Relaxed structures from a DFT study of an O vacancy near the interface of amorphous Al2O3 on amorphous InGa3Zn2O8

They can include metastable forms and reference structures, such as a clean host or a free molecule. Learned potentials proposed many of the starting structures, and made any amorphous part.

A periodic cell (Al104Ga60In20O315Zn40, charge +2), relaxed in HSE06:
539
Lattice="11 11 0 -11 11 0 0 0 25.3497" pbc="T T T"
Ga -2.616 3.899 0.209
O 7.89 9.382 0.201
Ga -2.65 14.901 0.209
O -3.174 9.371 0.29
O 0.299 9.923 0.332
O 0.324 20.915 0.277
In 2.539 3.864 0.417
In 2.548 14.892 0.385
Zn -3.81 11.251 0.485
Zn 3.616 11.66 0.64
O -5.399 7.196 0.737
O 5.595 7.206 0.67
Zn 7.528 11.314 0.653
Zn -7.372 11.649 0.675
Ga -1.416 9.093 0.938
Ga -5.455 16.245 0.893
Ga 5.543 16.23 0.945
Ga -1.383 20.127 0.894
Ga 3.488 7.325 0.952
O -2.033 16.51 1.032
Ga 3.458 18.337 1.016
O 3.696 5.449 1.114
O -2.021 5.45 1.132
O 3.686 16.459 1.138
In -0.005 6.173 1.226
O 1.546 7.695 1.171
O -5.165 14.174 1.189
O 5.802 14.189 1.188
In -0.006 17.207 1.157
O 1.532 18.718 1.181
O -1.989 2.824 1.589
O 2.999 13.29 1.636
O 0.393 1.001 1.744
Zn -0.046 2.882 1.658
O 3.326 10.114 1.746
O -7.93 13.286 1.694
O -2.101 13.949 1.732
Zn -0.151 13.947 1.678
O -7.68 10.102 1.772
O 0.339 12.072 1.781
Zn 1.505 9.6 1.892
Zn -9.532 9.68 1.905
O 9.027 10.562 2.128
O -4.713 11.356 2.188
O 6.299 11.37 2.161
O 0.793 4.468 2.348
O -1.122 7.763 2.306
O -1.949 10.446 2.269
O -1.073 18.824 2.288
O 0.704 15.546 2.353
Ga -4.982 13.085 2.614
Ga 6.073 13.109 2.603
Zn -2.662 17.544 2.56
Zn -2.695 6.348 2.744
O -4.986 16.508 2.715
O -5.018 5.488 2.79
O -7.073 7.803 2.819
O 3.973 7.795 2.755
O 7.24 8.075 2.931
O -3.741 7.923 3.123
Ga -0.6 11.301 3.124
Ga 10.331 11.4 3.136
Zn -2.262 3.621 3.278
Ga 5.667 7.284 3.274
Zn -2.609 14.891 3.276
Ga -5.389 7.25 3.354
In -3.699 9.935 3.36
In 7.333 10.048 3.426
Ga 2.863 12.979 3.404
Ga -7.125 9.862 3.497
Ga 3.919 9.897 3.451
Ga -8.061 13.014 3.487
O 0.455 9.772 3.61
O 0.397 20.84 3.613
O 4.664 13.526 3.845
Zn -6.285 15.618 3.808
O 0.933 6.715 3.877
Ga -0.317 8.046 3.941
O 7.299 13.434 3.941
O -6.263 13.594 3.908
Zn 4.757 15.561 3.901
O -3.752 13.383 4.035
Ga 1.285 15.926 4.048
O 0.998 17.819 4.006
Ga -0.312 19.097 3.964
Ga 1.292 4.822 4.091
O 2.88 11.337 4.134
Zn 2.749 7.194 4.213
O -8.107 11.352 4.156
O -2.426 16.477 4.21
O -0.969 1.849 4.299
O -2.277 5.197 4.295
O -5.52 9.773 4.361
O 5.486 9.812 4.375
O -0.983 12.569 4.501
O 1.793 13.957 4.49
Zn 2.854 18.202 4.467
O 1.883 2.994 4.579
O 3.136 5.319 4.683
O 3.103 16.224 4.69
O 8.63 10.687 4.947
O 3.103 8.885 5.017
Zn 1.692 10.246 5.148
Zn -9.361 10.314 5.14
O -2.72 10.541 5.132
O -5.809 7.22 5.207
O 5.531 7.253 5.183
O -7.911 8.978 5.155
Ga -2.696 12.344 5.182
Ga 8.309 12.518 5.227
Zn 0.138 13.691 5.545
O -5.114 15.557 5.471
O -0.989 7.948 5.612
Ga 5.47 13.446 5.56
Ga -5.178 13.751 5.596
O 5.898 15.253 5.601
O -1.148 18.958 5.571
O 0.496 15.635 5.749
O 0.559 4.665 5.828
Zn -0.301 2.911 5.899
Ga -6.133 8.921 6.001
Ga 4.79 8.879 5.955
In -3.498 16.816 5.976
O 6.652 12.183 6.148
In -3.187 4.937 6.175
Zn 4.615 5.998 6.374
O -2.239 2.847 6.526
In 2.509 3.784 6.503
In 2.443 14.94 6.532
Zn 4.823 16.843 6.457
Zn -0.332 17.264 6.533
Zn -0.247 6.271 6.616
O -3.617 13.14 6.559
In -2.056 9.31 6.717
In 9.092 9.572 6.69
O 0.588 10.268 6.666
O -6.686 13.522 6.683
O 4.019 13.477 6.718
O 0.499 21.23 6.651
O 4.566 10.473 6.969
O -6.127 10.471 7.077
O 7.041 9.16 7.194
O -4.01 8.843 7.259
O -1.961 16.628 7.277
O 1.006 2.436 7.44
Ga 6.332 10.839 7.421
O 0.952 13.448 7.376
O 1.251 18.019 7.41
O -1.85 5.713 7.466
O 1.298 7.062 7.486
O 3.575 5.102 7.723
O -4.714 5.849 7.728
O 4.201 8.059 7.714
Zn 1.469 11.576 7.743
O 3.563 16.144 7.744
O -4.819 17.105 7.659
Ga 0.816 8.751 7.778
Zn -9.622 11.516 7.794
Ga 0.807 19.706 7.763
O -6.781 8.058 7.878
Ga -4.485 10.492 8.036
O 8.79 11.227 8.109
O -2.55 10.999 8.204
Ga -6.552 12.874 8.378
Ga 4.395 12.898 8.414
O -0.932 19.8 8.44
O -0.927 8.829 8.471
In 8.038 13.215 8.524
Ga -7.135 9.793 8.609
Ga 3.827 9.79 8.599
Zn 2.807 6.71 8.747
O 6.093 12.195 8.715
In -3.184 13.285 8.666
Zn 2.796 17.713 8.689
In 6.092 7.852 8.847
O -8.987 9.522 8.84
O -7.849 11.679 8.782
O 3.103 11.714 8.844
In -4.887 7.633 8.877
O 2.017 9.492 8.908
O -4.934 12.163 8.867
Ga -5.683 15.859 8.914
Ga 0.287 13.724 9.13
Ga 5.478 15.733 9.057
Zn -2.363 16.222 9.106
Ga 0.39 2.732 9.209
O -4 15.102 9.195
O -3.851 3.939 9.253
Zn -2.22 5.118 9.259
O -1.437 14.208 9.396
O -1.323 3.2 9.533
O 0.252 0.84 9.647
O -5.375 9.726 9.614
O 5.434 9.735 9.608
O 0.146 11.832 9.577
O -6.601 14.278 9.577
O 4.409 14.267 9.632
Ga -1.505 10.915 9.818
Ga 9.563 10.951 9.814
O 1.523 14.915 9.806
O 1.587 3.955 9.863
O 4.75 6.332 9.95
Ga -1.508 7.89 9.948
O -3.249 18.279 9.934
Ga -1.533 18.906 9.921
O -6.123 6.212 10.038
O -3.218 7.262 10.013
O -0.965 17.206 10.241
O -0.913 6.222 10.346
Zn -9.046 11.043 10.341
Zn 1.868 11.028 10.33
Zn 6.256 11.282 10.575
O 8.202 12.03 10.576
O -2.807 12.06 10.616
O 2.044 17.907 10.591
O 2.073 6.902 10.669
Ga 3.065 3.325 10.825
Zn -4.737 11.292 10.753
Ga 2.995 14.326 10.816
O -1.256 9.468 11.004
O -1.233 20.469 10.971
In 0.712 5.378 11.234
In 0.659 16.392 11.16
O -7.98 9.771 11.29
O 2.928 9.797 11.335
O -8.592 12.715 11.475
O 2.364 12.71 11.462
In -1.851 2.617 11.698
In -1.851 13.62 11.727
Zn -3.211 17.293 11.732
Zn -3.173 6.303 11.796
Ga 4.387 6.365 11.772
Ga 4.435 17.311 11.831
Ga 2.168 8.279 11.923
Ga 2.191 19.262 11.866
O 3.568 4.635 12.038
O 3.528 15.617 12.042
O -0.017 3.534 12.098
O 5.289 12.028 12.082
O -0.043 14.557 12.051
O -2.801 4.458 12.171
O -5.743 12.051 12.169
O -2.821 15.457 12.158
O -4.938 6.92 12.438
O 6.04 6.931 12.377
Zn 3.664 11.121 12.528
Zn -7.359 11.108 12.573
O -0.721 1.055 12.8
Ga 1.052 1.537 12.788
O -0.717 12.057 12.82
Ga 1.064 12.501 12.812
Ga -1.158 20.098 12.837
Ga -1.158 9.099 12.877
O -2.524 18.849 12.922
O 3.472 7.467 12.997
O -2.513 7.846 12.988
O 0.603 8.32 13.009
O 3.468 18.449 12.972
O 0.62 19.324 12.956
O 0.656 5.645 13.322
O 0.649 16.652 13.26
Ga 6.182 12.857 13.424
Ga 6.725 8.243 13.532
O -9.062 11.034 13.502
O 1.975 11.044 13.528
Ga -4.818 12.881 13.489
Ga -4.262 8.246 13.576
O -2.971 13.105 13.634
O 8.026 13.102 13.621
O -5.001 14.686 13.725
O 5.988 14.667 13.69
Zn 4.115 4.137 13.787
O -4.436 10.045 13.798
O 6.565 10.037 13.785
Al 0.156 15.07 13.837
Zn 4.102 15.101 13.783
Al -3.173 4.083 13.856
Al 0.159 4.058 13.88
Al -3.169 15.104 13.852
O 1.39 2.78 14.037
O 1.378 13.793 14.017
Al 0.715 18.064 14.248
Al 0.709 7.064 14.302
O 9.718 10.023 14.419
O -1.285 10.026 14.458
O -1.468 4.018 14.61
Ga -1.551 11.942 14.596
Ga 9.445 11.945 14.574
O -1.461 15.027 14.589
O -3.497 5.606 14.81
Al -7.257 7.5 14.83
Al 3.751 7.507 14.842
O -3.49 16.62 14.802
O 4.214 5.713 15.025
O 4.21 16.704 15.007
O -5.223 7.614 15.11
O 5.791 7.616 15.095
O -7.605 9.31 15.082
O 3.41 9.31 15.101
O 5.529 12.361 15.132
Al -8.976 10.476 15.15
Al 2.045 10.475 15.167
O -5.465 12.365 15.176
O 2.104 6.82 15.29
Al -4.506 10.841 15.346
Al 6.493 10.842 15.323
O 2.095 17.813 15.259
O -0.658 18.292 15.293
O -0.66 7.288 15.351
O 3.324 3.439 15.527
O 3.317 14.433 15.522
Al -5.119 5.792 15.636
Al -5.11 16.8 15.636
Al -2.22 6.499 15.749
Al -2.209 17.504 15.736
Al 1.514 2.515 15.817
O 0.851 4.298 15.85
Al 1.512 13.522 15.806
O 0.847 15.304 15.836
O -0.434 1.911 15.867
Al 2.551 5.14 15.863
O -2.915 11.381 15.926
O 8.087 11.378 15.91
O -0.427 12.918 15.868
Al 2.544 16.141 15.854
Al -1.018 20.001 15.915
Al -1.021 9.001 15.966
O 0.713 9.657 16.043
O -8.667 11.957 16.044
O 2.331 11.966 16.049
O 0.699 20.661 16.041
O -2.711 8.224 16.103
O -2.689 19.229 16.097
Al -6.176 13.72 16.202
Al 4.826 13.703 16.18
Al -1.149 3.565 16.388
Al -1.132 14.579 16.374
O -5.233 9.798 16.535
O 5.781 9.803 16.527
O -5.141 15.145 16.505
O 5.854 15.133 16.493
Al 6.641 8.223 16.743
Al -6.901 9.358 16.73
Al 4.116 9.36 16.746
Al -4.377 8.214 16.757
O -1.954 5.189 16.945
O -1.94 16.197 16.931
O -2.841 2.88 16.968
O -6.917 7.643 16.994
O 4.099 7.645 17.006
O -2.831 13.889 16.957
O -4.262 6.378 17.188
O -4.243 17.388 17.177
Al -3.622 4.431 17.372
Al -3.609 15.439 17.364
Al -2.949 12.23 17.484
Al 8.054 12.216 17.477
O 2.646 5.308 17.606
O -8.049 10.201 17.64
O 2.957 10.208 17.639
O 2.643 16.309 17.598
O -6.612 12.961 17.688
O 4.396 12.954 17.674
O 1.633 2.581 17.763
Al 1.21 9.634 17.773
O 1.635 13.588 17.76
Al 1.196 20.631 17.776
Al -8.231 12.031 17.916
Al 2.771 12.04 17.912
Al 2.936 6.979 18.146
O -0.723 9.135 18.104
Al 2.934 17.977 18.147
O -0.707 20.134 18.133
O -0.579 3.488 18.194
O 1.485 7.971 18.244
O -0.575 14.495 18.188
O 1.487 18.969 18.242
O -4.373 11.629 18.34
O 6.63 11.627 18.336
Al 1.282 4.346 18.352
Al 1.284 15.347 18.356
Al 0.024 1.821 18.531
O -4.074 8.54 18.482
O 6.935 8.546 18.471
O -1.538 11.842 18.478
O 9.464 11.835 18.476
Al 0.025 12.826 18.522
O 0.219 5.745 18.606
O -10.003 11.231 18.582
O 0.991 11.23 18.574
O 0.224 16.749 18.61
Al -3.655 6.842 18.942
Al -1.435 16.081 18.949
Al -3.651 17.849 18.934
Al -1.439 5.078 18.953
Al -0.156 7.452 18.962
Al -0.155 18.457 18.966
O -3.4 4.799 19.093
O -1.909 6.881 19.081
O -3.39 15.797 19.084
O -1.907 17.881 19.08
Al -5.771 12.562 19.224
Al 5.231 12.563 19.218
Al -1.436 10.276 19.337
Al 9.563 10.273 19.345
Al -4.524 10.074 19.397
Al 6.476 10.074 19.39
O -6.184 9.372 19.649
O 4.815 9.372 19.636
O -7.507 11.938 19.676
O 3.489 11.945 19.67
O 3.566 6.804 19.766
O 3.568 17.803 19.766
O 1.993 4.259 20.067
O -4.927 6.462 20.123
O 6.064 6.455 20.096
O -4.94 13.928 20.133
O 6.059 13.924 20.136
O 1.993 15.255 20.071
O 0.58 1.919 20.243
O -2.928 10.092 20.215
O 8.067 10.098 20.216
O 0.579 12.92 20.234
Al -9.914 11.172 20.474
Al 1.088 11.173 20.464
Al -4.752 15.715 20.518
Al 6.248 15.713 20.533
Al -5.99 7.852 20.635
Al 5.006 7.85 20.618
O -8.811 9.751 20.595
O 2.191 9.756 20.587
O -5.17 11.481 20.639
O 5.815 11.475 20.628
O -1.119 4.722 20.681
O 0.272 7.518 20.685
Al -7.141 10.47 20.667
Al 3.868 10.476 20.669
O -1.117 15.722 20.674
O 0.273 18.516 20.689
Al 3.045 5.51 20.819
O -0.46 10.351 20.77
Al 3.045 16.508 20.818
O -0.462 21.357 20.778
Al 1.413 3.049 21.238
Al 1.409 14.042 21.241
O 4.468 4.612 21.397
O 4.472 15.619 21.398
Al 0.141 5.845 21.532
Al 1.821 8.166 21.525
Al -4.316 12.843 21.471
Al 6.68 12.828 21.473
Al 0.139 16.841 21.526
Al 1.82 19.159 21.529
O 6.347 8.62 21.589
O -4.664 8.651 21.613
O 1.898 6.271 21.915
O -7.312 8.203 21.882
O 3.688 8.221 21.865
Al -3.273 9.594 21.881
Al 7.716 9.589 21.877
O 1.894 17.259 21.917
O -3.709 4.886 22.04
O -2.643 13.362 21.962
O 8.357 13.359 21.961
O -3.715 15.888 22.026
Al -2.027 4.212 22.14
Al -2.026 15.228 22.138
O -8.214 13.458 22.248
O -9.894 11.423 22.275
O 1.105 11.428 22.261
O 2.783 13.463 22.256
O 0.525 3.999 22.389
O 0.501 14.975 22.39
O -6.993 10.939 22.473
O 4.005 10.944 22.476
Al -0.268 10.2 22.583
Al 4.237 14.392 22.648
Al -0.27 21.192 22.587
O -1.796 9.073 22.72
Al -6.768 14.39 22.651
O -1.798 20.068 22.708
O -1.104 6.043 22.788
O 7.222 11.118 22.839
O -5.282 13.445 22.842
O 5.723 13.454 22.838
O -1.115 17.03 22.781
O -3.764 11.111 22.865
O 0.917 8.854 23.041
Al -8.42 11.837 23.031
Al 2.574 11.836 23.033
O 0.928 19.851 23.035
Al -4.32 5.779 23.446
O 5.091 6.42 23.418
Al -5.51 10.796 23.449
Al -4.339 16.795 23.418
O -5.881 6.425 23.451
Al -1.649 7.491 23.545
Al -6.699 7.927 23.483
Al 4.306 7.945 23.462
Al 5.484 10.831 23.485
Al -2.429 12.404 23.462
Al 8.557 12.384 23.452
Al -1.658 18.486 23.534
O -1.649 3.752 23.932
O -0.946 11.492 23.883
O 10.051 11.49 23.882
O -1.672 14.75 23.936
O -3.319 7.129 24.047
O -3.332 18.131 24.022
Al 0.113 3.98 24.059
O -5.525 9.161 24.143
O 5.478 9.174 24.121
Al 0.091 14.971 24.059
O -6.877 14.454 24.421
O 4.131 14.495 24.409
O 2.98 8.053 24.628
O -8.012 8.039 24.652
O -8.798 11.573 24.696
O 2.15 11.587 24.691
Al -5.209 13.614 24.744
O -4.284 4.599 24.832
Al 1.144 8.41 24.776
Al 5.781 13.601 24.753
O -4.314 15.593 24.8
Al 1.167 19.417 24.771
O -5.72 11.817 24.908
O 5.203 11.866 24.887
O 7.602 12.935 24.851
O -3.386 12.962 24.861
O 0.995 5.153 25.015
O -0.647 7.744 24.994
Al 6.663 8.22 25.035
O 1.005 16.147 24.983
O -0.63 18.737 24.965
O 0.611 2.608 25.07
Al -4.356 8.18 25.058
O 0.526 13.618 25.115
Al 0.482 0.764 25.222
Al 0.449 11.775 25.243
